Relaxed point defects in KGaSb4 (Pnma)

Each is one defect in a periodic cell, named by the atoms that it adds and removes. Nearby atoms may have rearranged, and its site needn't be the most stable one. Unless it was free, the lattice is the bulk crystal's, which may come from another functional.

K in place of one Ga atom (Ga11K13Sb48, charge -1, atomic moments summing to 0.5 μB), relaxed in r2SCAN+rVV10:
72
Lattice="10.3837 0 0 0 12.6552 0 0 0 17.7743" pbc="T T T"
Sb 4.873 7.383 0.937
Sb 4.866 3.234 1.037
Sb 4.917 11.697 0.966
K 1.791 1.03 1.17
K 1.886 5.248 1.199
K 2.026 9.462 1.312
Sb 8.584 1.096 1.764
Sb 8.682 5.325 1.79
Sb 8.716 9.514 1.769
Ga 7.16 7.433 2.32
Ga 7.165 3.24 2.419
Ga 7.188 11.595 2.392
Sb 1.191 3.129 4.018
Sb 1.297 7.351 4.01
Sb 1.207 11.638 4.011
Sb 9.724 5.31 4.427
Sb 9.758 9.484 4.412
Sb 4.629 1.085 4.466
Sb 9.664 1.08 4.536
Sb 4.57 5.281 4.471
Sb 4.543 9.54 4.466
Sb 6.445 7.397 4.881
Sb 6.506 3.182 4.989
Sb 6.486 11.573 4.958
Ga 1.976 3.187 6.544
Ga 1.971 11.609 6.541
Ga 1.978 7.386 6.565
Sb 3.503 1.067 7.073
Sb 3.517 5.295 7.1
Sb 3.499 9.495 7.1
K 7.126 5.286 7.747
K 7.115 9.464 7.737
K 7.123 1.063 7.751
Sb 10.078 3.179 7.933
Sb 10.063 7.375 7.907
Sb 10.052 11.608 7.888
Sb 0.335 1.038 9.741
Sb 0.32 9.484 9.731
Sb 0.318 5.298 9.784
K 3.304 3.247 9.91
K 3.322 11.556 9.918
K 3.238 7.387 10.06
Sb 6.913 3.152 10.639
Sb 6.843 7.362 10.65
Sb 6.934 11.59 10.604
Ga 8.425 9.45 11.118
Ga 8.46 1.052 11.186
Ga 8.42 5.27 11.175
Sb 3.751 1.102 12.472
Sb 3.929 5.283 12.88
Sb 3.885 9.48 12.891
Sb 5.701 3.029 13.218
Sb 5.693 11.682 13.151
Sb 5.852 7.354 13.324
Sb 0.772 3.151 13.405
Sb 0.67 7.341 13.357
Sb 0.745 11.551 13.38
Sb 9.23 1.06 13.734
Sb 9.124 5.271 13.72
Sb 9.142 9.488 13.652
Ga 3.304 5.145 15.471
Ga 3.207 9.41 15.481
K 3.535 0.344 15.607
Sb 1.727 7.266 16.016
Sb 1.706 3.167 16.071
Sb 1.128 10.93 16.13
K 8.254 11.551 16.425
K 8.501 7.462 16.546
K 8.677 3.297 16.585
Sb 5.568 5.263 16.896
Sb 5.47 9.524 16.896
Sb 6.099 1.212 17.272

K in place of one Sb atom (Ga12K13Sb47, charge +2), relaxed in r2SCAN+rVV10:
72
Lattice="10.3837 0 0 0 12.6552 0 0 0 17.7743" pbc="T T T"
K 1.796 0.986 0.882
Sb 4.984 3.194 0.892
Sb 4.852 11.58 0.911
Sb 4.989 7.368 0.953
K 1.892 9.428 1.128
K 2.019 5.251 1.181
Sb 8.63 1.002 1.858
Sb 8.612 9.555 1.976
Sb 8.857 5.233 2.072
Ga 7.213 3.184 2.399
Ga 7.217 7.334 2.436
Ga 7.018 11.645 2.483
Sb 4.334 1.232 3.537
Sb 1.678 2.759 3.826
Sb 1.408 11.62 3.935
Sb 1.277 7.392 4.083
Sb 9.853 1.035 4.416
Sb 4.438 5.336 4.461
Sb 4.313 9.477 4.478
Sb 9.86 9.541 4.551
Sb 9.576 5.596 4.837
Sb 6.131 3.048 4.851
Sb 5.897 11.803 4.93
Sb 6.344 7.408 4.951
Ga 1.149 4.039 6.033
Ga 1.49 10.956 6.454
Ga 1.933 7.409 6.673
K 2.996 1.304 6.848
Sb 3.316 5.154 7.083
Sb 3.503 9.53 7.217
K 7.174 1.033 7.701
K 6.948 5.271 7.731
K 7.054 9.492 7.702
Sb 9.89 3.168 7.927
Sb 10.015 7.388 8.019
Sb 9.911 11.54 8.063
Sb 0.451 1.07 9.664
Sb 0.317 5.219 9.763
Sb 0.343 9.465 9.869
K 3.272 7.345 10.154
K 3.283 3.287 10.314
K 3.271 11.487 10.318
Sb 6.953 3.123 10.64
Sb 6.916 7.363 10.643
Sb 6.948 11.609 10.644
Ga 8.533 1.041 11.182
Ga 8.449 5.261 11.198
Ga 8.427 9.466 11.229
Sb 4.049 1.052 12.927
Sb 4.099 5.3 12.947
Sb 4.123 9.45 12.951
Sb 5.971 3.119 13.318
Sb 0.77 3.159 13.295
Sb 6.039 7.337 13.341
Sb 0.703 7.354 13.326
Sb 0.739 11.531 13.292
Sb 5.982 11.592 13.328
Sb 9.276 1.057 13.728
Sb 9.199 5.253 13.757
Sb 9.182 9.487 13.783
Ga 3.297 1.044 15.46
Ga 3.336 5.269 15.474
Ga 3.363 9.452 15.482
Sb 1.771 3.173 15.947
Sb 1.784 11.546 15.927
Sb 1.783 7.365 15.961
K 8.532 3.154 16.634
K 8.543 11.603 16.608
K 8.612 7.364 16.705
Sb 5.631 5.325 16.826
Sb 5.569 1.03 16.872
Sb 5.632 9.465 16.889

K in place of one Sb atom (Ga12K13Sb47, charge -2), relaxed in r2SCAN+rVV10:
72
Lattice="10.3837 0 0 0 12.6552 0 0 0 17.7743" pbc="T T T"
Sb 4.853 3.145 0.93
Sb 4.864 7.387 0.937
Sb 4.847 11.603 0.915
K 1.686 1.056 1.067
K 1.946 5.228 1.264
K 1.938 9.495 1.262
Sb 8.631 1.057 1.743
Sb 8.708 9.505 1.717
Sb 8.698 5.297 1.766
Ga 7.17 7.412 2.314
Ga 7.148 3.188 2.361
Ga 7.145 11.584 2.358
K 4.219 1.031 3.937
Sb 1.268 7.335 3.947
Sb 1.223 11.637 4.042
Sb 1.109 3.14 4.081
Sb 9.591 1.04 4.42
Sb 4.656 5.182 4.446
Sb 9.702 9.5 4.396
Sb 4.574 9.611 4.438
Sb 9.597 5.28 4.468
Sb 6.681 3.21 4.925
Sb 6.367 7.432 4.856
Sb 6.68 11.447 4.935
Ga 1.994 7.386 6.478
Ga 1.993 3.073 6.612
Ga 1.994 11.713 6.615
Sb 3.489 5.256 7.055
Sb 3.475 9.527 7.068
Sb 3.525 1.067 7.271
K 7.004 1.036 7.619
K 7.106 5.285 7.658
K 7.103 9.466 7.717
Sb 10.082 7.381 7.909
Sb 10.046 3.149 8.007
Sb 10.034 11.624 7.982
Sb 0.332 1.043 9.842
Sb 0.331 5.292 9.788
Sb 0.329 9.48 9.772
K 3.267 3.18 10.04
K 3.293 7.39 9.958
K 3.257 11.619 10.05
Sb 6.901 3.166 10.656
Sb 6.899 7.373 10.67
Sb 6.899 11.593 10.67
Ga 8.428 1.054 11.189
Ga 8.447 5.27 11.19
Ga 8.447 9.485 11.186
Sb 3.961 1.075 12.901
Sb 3.937 5.3 12.892
Sb 3.938 9.499 12.889
Sb 0.653 3.149 13.342
Sb 5.862 3.169 13.309
Sb 5.857 7.372 13.313
Sb 0.658 11.596 13.341
Sb 5.859 11.578 13.319
Sb 0.667 7.363 13.373
Sb 9.121 1.069 13.773
Sb 9.126 5.286 13.768
Sb 9.137 9.503 13.761
Ga 3.254 1.055 15.46
Ga 3.242 5.284 15.46
Ga 3.234 9.482 15.456
Sb 1.713 3.17 15.982
Sb 1.702 7.379 16.026
Sb 1.71 11.596 15.984
K 8.462 3.184 16.632
K 8.478 7.386 16.628
K 8.46 11.601 16.607
Sb 5.531 1.051 16.856
Sb 5.504 5.266 16.878
Sb 5.508 9.488 16.858

K in place of one Sb atom (Ga12K13Sb47, charge +1, atomic moments summing to 0.4 μB), relaxed in r2SCAN+rVV10:
72
Lattice="10.3837 0 0 0 12.6552 0 0 0 17.7743" pbc="T T T"
K 1.785 0.959 0.903
Sb 4.996 3.187 0.902
Sb 4.841 11.583 0.907
Sb 4.938 7.352 0.969
K 1.849 9.439 1.13
K 2.013 5.247 1.206
Sb 8.64 0.979 1.843
Sb 8.61 9.504 1.836
Sb 8.867 5.241 2.08
Ga 7.239 3.17 2.404
Ga 7.204 7.333 2.398
Ga 7.049 11.584 2.428
Sb 4.327 1.223 3.535
Sb 1.674 2.777 3.821
Sb 1.467 11.595 3.97
Sb 1.311 7.411 4.114
Sb 9.889 1.009 4.396
Sb 4.453 5.321 4.462
Sb 4.331 9.482 4.509
Sb 9.876 9.573 4.488
Sb 6.139 3.024 4.844
Sb 9.604 5.617 4.841
Sb 6.368 7.402 4.93
Sb 5.933 11.804 4.876
Ga 1.157 4.035 6.053
Ga 1.406 10.677 6.475
Ga 2.022 7.441 6.706
K 2.804 1.12 6.818
Sb 3.338 5.114 7.084
Sb 3.621 9.531 7.265
K 7.191 9.538 7.644
K 7.188 1.025 7.671
K 6.979 5.292 7.715
Sb 9.879 3.185 7.95
Sb 10.081 7.451 8.014
Sb 10.014 11.617 8.121
Sb 0.473 1.178 9.78
Sb 0.328 5.241 9.757
Sb 0.355 9.494 9.912
K 3.266 7.35 10.135
K 3.305 3.306 10.286
K 3.244 11.513 10.301
Sb 6.939 3.146 10.636
Sb 6.911 7.371 10.633
Sb 6.958 11.631 10.645
Ga 8.527 1.076 11.19
Ga 8.456 5.273 11.18
Ga 8.42 9.477 11.225
Sb 4.029 1.064 12.922
Sb 4.073 5.32 12.954
Sb 4.121 9.46 12.955
Sb 5.944 3.139 13.309
Sb 0.754 3.155 13.315
Sb 6.036 7.343 13.335
Sb 0.676 7.364 13.334
Sb 0.7 11.548 13.3
Sb 5.975 11.608 13.323
Sb 9.177 5.253 13.748
Sb 9.236 1.074 13.75
Sb 9.146 9.498 13.786
Ga 3.279 1.048 15.46
Ga 3.321 5.277 15.488
Ga 3.34 9.439 15.484
Sb 1.773 11.544 15.925
Sb 1.766 3.178 15.972
Sb 1.751 7.363 15.974
K 8.502 11.585 16.609
K 8.513 3.169 16.669
K 8.57 7.368 16.678
Sb 5.613 5.333 16.832
Sb 5.554 1.031 16.861
Sb 5.597 9.443 16.9

K in place of one Sb atom (Ga12K13Sb47, charge -1, atomic moments summing to 0.5 μB), relaxed in r2SCAN+rVV10:
72
Lattice="10.3837 0 0 0 12.6552 0 0 0 17.7743" pbc="T T T"
Sb 4.836 3.146 0.93
Sb 4.853 7.39 0.919
Sb 4.861 11.582 0.903
K 1.678 1.052 1.041
K 1.911 5.226 1.211
K 1.926 9.482 1.219
Sb 8.729 9.47 1.708
Sb 8.619 1.031 1.781
Sb 8.655 5.294 1.79
Ga 7.138 7.424 2.319
Ga 7.127 3.163 2.365
Ga 7.142 11.538 2.357
K 4.245 1.032 3.849
Sb 1.322 7.296 3.976
Sb 1.283 11.648 4.024
Sb 1.132 3.131 4.075
Sb 9.63 1.02 4.44
Sb 9.803 9.474 4.361
Sb 4.45 9.594 4.435
Sb 4.634 5.211 4.481
Sb 9.646 5.29 4.457
Sb 6.347 7.494 4.859
Sb 6.615 11.373 4.922
Sb 6.675 3.268 4.962
Ga 1.98 7.39 6.537
Ga 2.004 3.091 6.613
Ga 2.019 11.729 6.611
Sb 3.488 5.268 7.088
Sb 3.468 9.53 7.098
Sb 3.577 1.096 7.217
K 7.064 1.019 7.639
K 7.094 5.33 7.731
K 7.109 9.476 7.766
Sb 10.064 7.386 7.929
Sb 10.058 3.168 7.99
Sb 10.054 11.642 7.957
Sb 0.307 1.058 9.834
Sb 0.326 5.296 9.798
Sb 0.33 9.501 9.761
K 3.291 7.398 10.013
K 3.257 11.646 10.045
K 3.254 3.166 10.055
Sb 6.886 3.17 10.664
Sb 6.895 7.38 10.688
Sb 6.889 11.592 10.681
Ga 8.41 1.057 11.192
Ga 8.437 5.27 11.196
Ga 8.45 9.491 11.185
Sb 3.966 1.071 12.91
Sb 3.942 5.293 12.898
Sb 3.935 9.506 12.886
Sb 0.658 3.143 13.333
Sb 5.867 3.165 13.319
Sb 0.677 7.359 13.349
Sb 5.849 7.376 13.327
Sb 0.667 11.601 13.333
Sb 5.86 11.574 13.328
Sb 9.155 9.504 13.747
Sb 9.124 1.068 13.766
Sb 9.14 5.281 13.762
Ga 3.222 9.483 15.448
Ga 3.251 1.056 15.465
Ga 3.236 5.276 15.459
Sb 1.704 3.165 15.977
Sb 1.697 7.376 16.006
Sb 1.704 11.599 15.98
K 8.465 3.175 16.623
K 8.471 7.379 16.59
K 8.453 11.592 16.59
Sb 5.507 9.479 16.831
Sb 5.532 1.052 16.863
Sb 5.503 5.259 16.877

Ga in place of one K atom (Ga13K11Sb48, charge -2), relaxed in r2SCAN+rVV10:
72
Lattice="10.3837 0 0 0 12.6552 0 0 0 17.7743" pbc="T T T"
Sb 4.78 7.444 0.909
Sb 4.669 11.668 0.947
Sb 4.742 3.063 0.997
K 1.843 5.177 1.147
K 1.811 9.553 1.166
Sb 8.655 1.027 1.738
Sb 8.596 9.541 1.744
Sb 8.593 5.272 1.762
Ga 7.102 3.108 2.303
Ga 7.09 7.404 2.281
Ga 7.014 11.651 2.282
Ga 2.982 1.1 2.444
Sb 1.229 3.027 3.896
Sb 1.19 7.301 3.939
Sb 1.411 11.709 3.942
Sb 9.825 9.565 4.329
Sb 9.634 1.036 4.393
Sb 4.575 5.283 4.433
Sb 4.431 9.534 4.392
Sb 9.515 5.344 4.45
Sb 4.701 1.099 4.683
Sb 6.604 3.213 4.916
Sb 6.504 7.374 4.857
Sb 6.49 11.487 4.885
Ga 1.948 3.133 6.466
Ga 1.93 7.375 6.485
Ga 1.979 11.633 6.54
Sb 3.452 5.261 7.05
Sb 3.463 9.481 7.063
Sb 3.469 1.077 7.239
K 7.099 1.047 7.711
K 7.056 5.301 7.706
K 7.078 9.467 7.701
Sb 10.039 3.183 7.881
Sb 10.022 7.38 7.879
Sb 10.029 11.619 7.864
Sb 0.292 1.055 9.722
Sb 0.309 5.285 9.741
Sb 0.301 9.497 9.704
K 3.254 7.374 10.015
K 3.236 3.195 10.085
K 3.235 11.583 10.071
Sb 6.882 3.156 10.649
Sb 6.88 7.376 10.63
Sb 6.874 11.589 10.631
Ga 8.432 9.484 11.147
Ga 8.426 1.041 11.159
Ga 8.428 5.275 11.159
Sb 3.937 1.067 12.897
Sb 3.98 5.289 12.925
Sb 3.95 9.47 12.877
Sb 0.693 3.149 13.313
Sb 5.873 3.128 13.31
Sb 0.684 7.351 13.326
Sb 5.897 7.371 13.327
Sb 0.727 11.566 13.327
Sb 5.842 11.573 13.28
Sb 9.18 1.046 13.709
Sb 9.145 5.271 13.723
Sb 9.168 9.502 13.707
Ga 3.23 1.051 15.482
Ga 3.245 5.261 15.489
Ga 3.271 9.487 15.463
Sb 1.685 3.144 15.982
Sb 1.704 7.383 15.985
Sb 1.712 11.598 16.004
K 8.451 3.15 16.592
K 8.46 7.371 16.574
K 8.476 11.611 16.576
Sb 5.562 9.434 16.797
Sb 5.484 1.048 16.896
Sb 5.476 5.289 16.942

Ga in place of one K atom (Ga13K11Sb48, charge -1, atomic moments summing to 0.4 μB), relaxed in r2SCAN+rVV10:
72
Lattice="10.3837 0 0 0 12.6552 0 0 0 17.7743" pbc="T T T"
Sb 4.776 7.414 0.934
Sb 4.765 3.085 0.984
Sb 4.732 11.657 0.958
K 1.829 5.174 1.125
K 1.817 9.559 1.129
Sb 8.684 1.038 1.727
Sb 8.592 5.273 1.739
Sb 8.603 9.516 1.732
Ga 7.116 3.11 2.298
Ga 7.089 7.395 2.289
Ga 7.073 11.646 2.286
Ga 2.882 1.096 2.366
Sb 1.198 3.087 3.934
Sb 1.227 7.32 3.931
Sb 1.354 11.674 3.94
Sb 9.794 9.521 4.323
Sb 9.664 1.03 4.383
Sb 4.579 5.264 4.45
Sb 9.597 5.322 4.397
Sb 4.486 9.521 4.411
Sb 4.68 1.079 4.633
Sb 6.579 3.192 4.908
Sb 6.465 7.384 4.865
Sb 6.505 11.506 4.882
Ga 1.939 3.153 6.498
Ga 1.933 7.377 6.492
Ga 1.961 11.62 6.534
Sb 3.458 5.267 7.066
Sb 3.463 9.487 7.062
Sb 3.456 1.072 7.19
K 7.096 1.041 7.729
K 7.062 5.298 7.724
K 7.077 9.469 7.728
Sb 10.035 3.178 7.9
Sb 10.03 7.382 7.891
Sb 10.032 11.604 7.883
Sb 0.298 1.05 9.73
Sb 0.312 5.282 9.744
Sb 0.314 9.49 9.722
K 3.262 7.379 10.034
K 3.242 3.19 10.086
K 3.244 11.589 10.075
Sb 6.88 11.591 10.646
Sb 6.883 3.161 10.652
Sb 6.882 7.377 10.655
Ga 8.427 1.047 11.16
Ga 8.431 5.273 11.164
Ga 8.436 9.486 11.154
Sb 3.946 1.071 12.91
Sb 3.979 5.289 12.925
Sb 3.959 9.481 12.899
Sb 0.701 3.148 13.308
Sb 5.878 3.136 13.313
Sb 0.683 7.356 13.319
Sb 5.893 7.368 13.334
Sb 0.715 11.575 13.312
Sb 5.854 11.583 13.299
Sb 9.179 1.055 13.704
Sb 9.156 5.269 13.719
Sb 9.169 9.506 13.707
Ga 3.227 1.055 15.486
Ga 3.23 5.257 15.481
Ga 3.237 9.497 15.466
Sb 1.679 3.141 15.98
Sb 1.694 7.38 15.978
Sb 1.692 11.613 15.985
K 8.456 3.149 16.571
K 8.429 7.392 16.554
K 8.469 11.615 16.56
Sb 5.491 1.05 16.89
Sb 5.468 5.278 16.934
Sb 5.51 9.472 16.859

Ga in place of one Sb atom (Ga13K12Sb47, charge +2), relaxed in r2SCAN+rVV10:
72
Lattice="10.3837 0 0 0 12.6552 0 0 0 17.7743" pbc="T T T"
Sb 4.908 3.213 0.906
Sb 4.982 7.376 0.917
Sb 4.903 11.551 0.912
K 1.905 1.049 1.05
K 1.977 5.309 1.149
K 1.979 9.452 1.133
Sb 8.646 1.045 1.794
Sb 8.755 5.263 1.905
Sb 8.764 9.495 1.872
Ga 7.16 11.559 2.345
Ga 7.158 3.184 2.354
Ga 7.218 7.369 2.393
Sb 4.552 1.052 3.858
Sb 1.287 3.11 3.994
Sb 1.276 11.642 3.995
Sb 1.286 7.389 4.069
Sb 9.684 1.078 4.421
Sb 4.429 5.287 4.43
Sb 4.445 9.501 4.454
Sb 9.749 9.516 4.533
Sb 9.771 5.297 4.57
Sb 6.261 3.103 4.869
Sb 6.347 7.364 4.912
Sb 6.291 11.633 4.883
Ga 2.853 1.058 5.904
Ga 1.791 3.337 6.642
Ga 1.773 11.402 6.634
Ga 1.937 7.389 6.65
Sb 3.534 5.249 7.139
Sb 3.537 9.524 7.157
K 7.039 1.053 7.725
K 7.1 5.278 7.734
K 7.1 9.483 7.743
Sb 9.965 3.158 8.04
Sb 10.047 7.392 8.007
Sb 9.971 11.617 8.057
Sb 0.363 1.065 9.843
Sb 0.326 5.272 9.83
Sb 0.317 9.493 9.85
K 3.272 7.387 10.149
K 3.269 3.188 10.17
K 3.248 11.591 10.188
Sb 6.905 3.148 10.673
Sb 6.897 7.374 10.671
Sb 6.9 11.615 10.684
Ga 8.448 1.053 11.234
Ga 8.421 5.268 11.227
Ga 8.406 9.487 11.238
Sb 3.993 1.068 12.939
Sb 4.004 5.29 12.927
Sb 4.013 9.494 12.932
Sb 0.699 3.149 13.342
Sb 5.902 3.146 13.335
Sb 0.679 7.362 13.331
Sb 5.922 7.361 13.341
Sb 0.691 11.577 13.337
Sb 5.904 11.591 13.348
Sb 9.179 1.065 13.784
Sb 9.162 5.274 13.778
Sb 9.161 9.501 13.783
Ga 3.264 1.053 15.486
Ga 3.276 5.277 15.472
Ga 3.279 9.484 15.477
Sb 1.733 3.172 15.989
Sb 1.731 7.379 15.975
Sb 1.73 11.588 15.981
K 8.495 3.167 16.617
K 8.538 7.381 16.642
K 8.497 11.598 16.605
Sb 5.586 5.293 16.82
Sb 5.588 9.468 16.829
Sb 5.539 1.051 16.896

Ga in place of one Sb atom (Ga13K12Sb47, charge -2), relaxed in r2SCAN+rVV10:
72
Lattice="10.3837 0 0 0 12.6552 0 0 0 17.7743" pbc="T T T"
Sb 4.88 7.372 0.907
Sb 4.857 3.148 0.953
Sb 4.846 11.596 0.961
K 1.931 1.032 1.24
K 1.926 5.262 1.242
K 1.922 9.471 1.219
Sb 8.673 1.044 1.802
Sb 8.682 5.247 1.817
Sb 8.674 9.505 1.829
Ga 7.161 7.372 2.33
Ga 7.133 3.148 2.398
Ga 7.122 11.605 2.393
Sb 1.33 3.109 4.012
Sb 1.212 7.377 4.02
Sb 1.298 11.575 4.024
Ga 4.262 1.117 4.312
Sb 9.773 1.051 4.429
Sb 4.509 5.249 4.444
Sb 4.509 9.516 4.449
Sb 9.728 5.266 4.464
Sb 9.708 9.534 4.481
Sb 6.247 3.008 4.863
Sb 6.396 7.352 4.86
Sb 6.221 11.73 4.853
Ga 1.999 3.097 6.59
Ga 1.949 7.38 6.565
Ga 2.009 11.656 6.593
Sb 3.578 1.053 7.064
Sb 3.476 5.27 7.094
Sb 3.481 9.485 7.107
K 7.121 5.197 7.562
K 7.114 9.526 7.563
K 7.116 1.04 7.653
Sb 10.062 3.151 7.965
Sb 10.045 7.37 7.97
Sb 10.072 11.592 7.964
Sb 0.325 1.04 9.81
Sb 0.347 5.256 9.8
Sb 0.34 9.476 9.801
K 3.299 3.117 9.975
K 3.302 7.375 10.01
K 3.292 11.637 9.99
Sb 6.916 7.369 10.624
Sb 6.906 3.161 10.653
Sb 6.902 11.587 10.657
Ga 8.434 1.047 11.195
Ga 8.451 5.265 11.192
Ga 8.443 9.481 11.191
Sb 3.94 1.063 12.897
Sb 3.931 5.274 12.879
Sb 3.941 9.499 12.885
Sb 5.854 3.149 13.299
Sb 5.859 7.354 13.273
Sb 5.856 11.579 13.305
Sb 0.664 3.142 13.369
Sb 0.662 7.36 13.367
Sb 0.656 11.578 13.359
Sb 9.126 1.061 13.774
Sb 9.128 5.277 13.775
Sb 9.125 9.493 13.774
Ga 3.253 1.049 15.474
Ga 3.262 5.267 15.464
Ga 3.26 9.488 15.466
Sb 1.716 3.159 16.013
Sb 1.722 7.374 16.008
Sb 1.709 11.593 16
K 8.468 3.148 16.66
K 8.469 7.381 16.655
K 8.468 11.605 16.657
Sb 5.513 1.038 16.886
Sb 5.537 5.251 16.857
Sb 5.533 9.497 16.862

Ga in place of one Sb atom (Ga13K12Sb47, charge +1, atomic moments summing to 0.5 μB), relaxed in r2SCAN+rVV10:
72
Lattice="10.3837 0 0 0 12.6552 0 0 0 17.7743" pbc="T T T"
Sb 4.883 3.194 0.922
Sb 4.903 7.373 0.913
Sb 4.875 11.566 0.929
K 1.908 1.045 1.133
K 1.934 5.282 1.172
K 1.934 9.466 1.159
Sb 8.664 1.05 1.824
Sb 8.713 5.271 1.822
Sb 8.709 9.488 1.804
Ga 7.152 3.182 2.341
Ga 7.17 7.372 2.33
Ga 7.149 11.573 2.339
Sb 4.519 1.055 4.028
Sb 1.253 3.146 4.048
Sb 1.241 11.588 4.036
Sb 1.23 7.386 4.051
Sb 9.709 1.067 4.461
Sb 4.469 5.298 4.453
Sb 9.708 5.295 4.486
Sb 4.483 9.485 4.468
Sb 9.686 9.512 4.466
Sb 6.305 3.113 4.868
Sb 6.409 7.359 4.88
Sb 6.326 11.621 4.883
Ga 2.995 1.062 6.211
Ga 1.925 7.393 6.617
Ga 1.92 11.488 6.637
Ga 1.931 3.282 6.656
Sb 3.541 5.311 7.144
Sb 3.541 9.473 7.153
K 7.189 1.057 7.684
K 7.123 5.268 7.714
K 7.12 9.486 7.716
Sb 10.055 3.184 8.017
Sb 10.05 7.389 8.009
Sb 10.06 11.591 8.024
Sb 0.354 1.061 9.834
Sb 0.33 5.285 9.845
Sb 0.328 9.481 9.854
K 3.257 3.184 10.115
K 3.277 7.394 10.135
K 3.246 11.594 10.124
Sb 6.9 3.15 10.658
Sb 6.895 7.378 10.671
Sb 6.895 11.613 10.66
Ga 8.443 1.052 11.211
Ga 8.419 5.269 11.219
Ga 8.411 9.491 11.22
Sb 3.977 1.068 12.923
Sb 3.977 5.282 12.918
Sb 3.986 9.505 12.921
Sb 0.687 3.145 13.348
Sb 5.889 3.147 13.318
Sb 0.669 7.361 13.343
Sb 5.888 7.363 13.33
Sb 0.68 11.58 13.344
Sb 5.891 11.592 13.322
Sb 9.158 1.064 13.771
Sb 9.148 5.271 13.778
Sb 9.145 9.505 13.776
Ga 3.261 1.051 15.481
Ga 3.266 5.274 15.474
Ga 3.265 9.491 15.476
Sb 1.728 3.165 15.993
Sb 1.725 7.38 15.986
Sb 1.719 11.597 15.99
K 8.488 3.153 16.627
K 8.498 7.382 16.61
K 8.486 11.609 16.615
Sb 5.561 5.281 16.84
Sb 5.558 9.474 16.849
Sb 5.528 1.047 16.899

Ga in place of one Sb atom (Ga13K12Sb47, charge -1, atomic moments summing to 0.4 μB), relaxed in r2SCAN+rVV10:
72
Lattice="10.3837 0 0 0 12.6552 0 0 0 17.7743" pbc="T T T"
Sb 4.885 3.146 0.884
Sb 4.895 7.371 0.877
Sb 4.883 11.592 0.879
K 1.941 1.045 1.192
K 1.945 5.243 1.213
K 1.936 9.481 1.206
Sb 8.687 1.041 1.797
Sb 8.692 5.258 1.806
Sb 8.689 9.503 1.8
Ga 7.142 3.148 2.325
Ga 7.161 7.38 2.313
Ga 7.129 11.6 2.339
Sb 1.265 7.356 4.014
Sb 1.329 11.62 4.038
Sb 1.293 3.111 4.051
Sb 9.742 1.043 4.438
Sb 4.487 5.26 4.448
Sb 9.742 5.257 4.448
Sb 4.452 9.506 4.445
Sb 9.774 9.522 4.43
Ga 4.532 1.071 4.69
Sb 6.318 3.092 4.822
Sb 6.363 7.381 4.842
Sb 6.285 11.635 4.831
Ga 1.968 3.118 6.621
Ga 1.939 7.379 6.584
Ga 1.971 11.632 6.622
Sb 3.474 5.268 7.109
Sb 3.476 9.487 7.118
Sb 3.504 1.049 7.182
K 7.096 5.238 7.615
K 7.097 9.512 7.618
K 7.087 1.041 7.663
Sb 10.045 3.159 7.987
Sb 10.03 7.372 7.968
Sb 10.039 11.599 7.977
Sb 0.307 1.043 9.823
Sb 0.325 5.269 9.81
Sb 0.325 9.477 9.798
K 3.269 3.148 10.044
K 3.289 7.376 10.028
K 3.265 11.61 10.05
Sb 6.889 3.16 10.65
Sb 6.901 7.37 10.635
Sb 6.89 11.585 10.652
Ga 8.41 1.047 11.199
Ga 8.427 5.264 11.199
Ga 8.429 9.481 11.193
Sb 3.937 1.062 12.884
Sb 3.931 5.281 12.877
Sb 3.933 9.491 12.878
Sb 5.848 3.149 13.297
Sb 5.853 7.358 13.284
Sb 5.845 11.575 13.297
Sb 0.652 3.147 13.354
Sb 0.656 7.355 13.361
Sb 0.656 11.58 13.351
Sb 9.124 1.06 13.768
Sb 9.117 5.278 13.772
Sb 9.128 9.493 13.765
Ga 3.247 5.268 15.449
Ga 3.24 9.478 15.448
Ga 3.242 1.044 15.45
Sb 1.716 3.157 15.994
Sb 1.711 7.369 16.004
Sb 1.71 11.589 15.993
K 8.483 3.155 16.639
K 8.488 7.38 16.638
K 8.478 11.595 16.631
Sb 5.538 1.043 16.813
Sb 5.541 5.256 16.816
Sb 5.536 9.481 16.81

Sb in place of one K atom (Ga12K11Sb49, charge +2), loosely relaxed in r2SCAN+rVV10:
72
Lattice="10.3837 0 0 0 12.6552 0 0 0 17.7743" pbc="T T T"
Sb 1.046 0.986 0.571
Sb 4.853 3.092 0.936
Sb 4.844 11.682 0.95
Sb 4.883 7.384 0.975
K 1.969 5.199 1.2
K 1.963 9.534 1.206
Sb 8.759 5.309 1.749
Sb 8.752 9.451 1.741
Sb 8.682 1.041 1.842
Ga 7.164 3.285 2.285
Ga 7.188 7.38 2.322
Ga 7.154 11.464 2.294
Sb 1.291 3.071 3.915
Sb 1.295 11.67 3.912
Sb 1.318 7.357 3.984
Sb 4.569 1.063 4.425
Sb 4.57 5.271 4.43
Sb 9.805 5.255 4.39
Sb 4.572 9.512 4.428
Sb 9.822 9.527 4.375
Sb 9.745 1.069 4.485
Sb 6.503 3.126 4.862
Sb 6.461 7.361 4.871
Sb 6.496 11.595 4.87
Ga 1.964 3.162 6.527
Ga 1.991 7.38 6.547
Ga 1.972 11.611 6.534
Sb 3.51 1.06 7.073
Sb 3.513 5.255 7.07
Sb 3.51 9.507 7.06
K 7.091 1.048 7.73
K 7.102 5.283 7.726
K 7.118 9.458 7.704
Sb 10.058 3.165 7.955
Sb 10.102 7.379 7.969
Sb 10.068 11.601 7.955
Sb 0.32 1.053 9.8
Sb 0.33 5.26 9.807
Sb 0.342 9.496 9.807
K 3.29 3.157 10.036
K 3.297 11.604 10.03
K 3.28 7.39 10.063
Sb 6.878 3.182 10.67
Sb 6.874 7.385 10.731
Sb 6.879 11.582 10.67
Ga 8.403 1.053 11.175
Ga 8.433 5.27 11.202
Ga 8.441 9.496 11.203
Sb 4.024 1.055 12.879
Sb 3.918 5.236 12.958
Sb 3.908 9.561 12.972
Sb 5.903 3.147 13.336
Sb 5.908 11.571 13.337
Sb 0.584 3.124 13.43
Sb 0.66 7.378 13.355
Sb 5.803 7.364 13.381
Sb 0.569 11.645 13.443
Sb 9.012 1.089 13.782
Sb 9.117 5.31 13.782
Sb 9.106 9.493 13.785
Ga 3.404 1.06 15.435
Ga 3.237 5.358 15.543
Ga 3.242 9.408 15.552
Sb 1.781 3.049 16.031
Sb 1.612 7.383 16.04
Sb 1.776 11.724 16.052
K 8.454 3.211 16.588
K 8.39 7.381 16.587
K 8.44 11.559 16.585
Sb 5.623 1.05 16.876
Sb 5.497 5.258 16.917
Sb 5.493 9.52 16.933
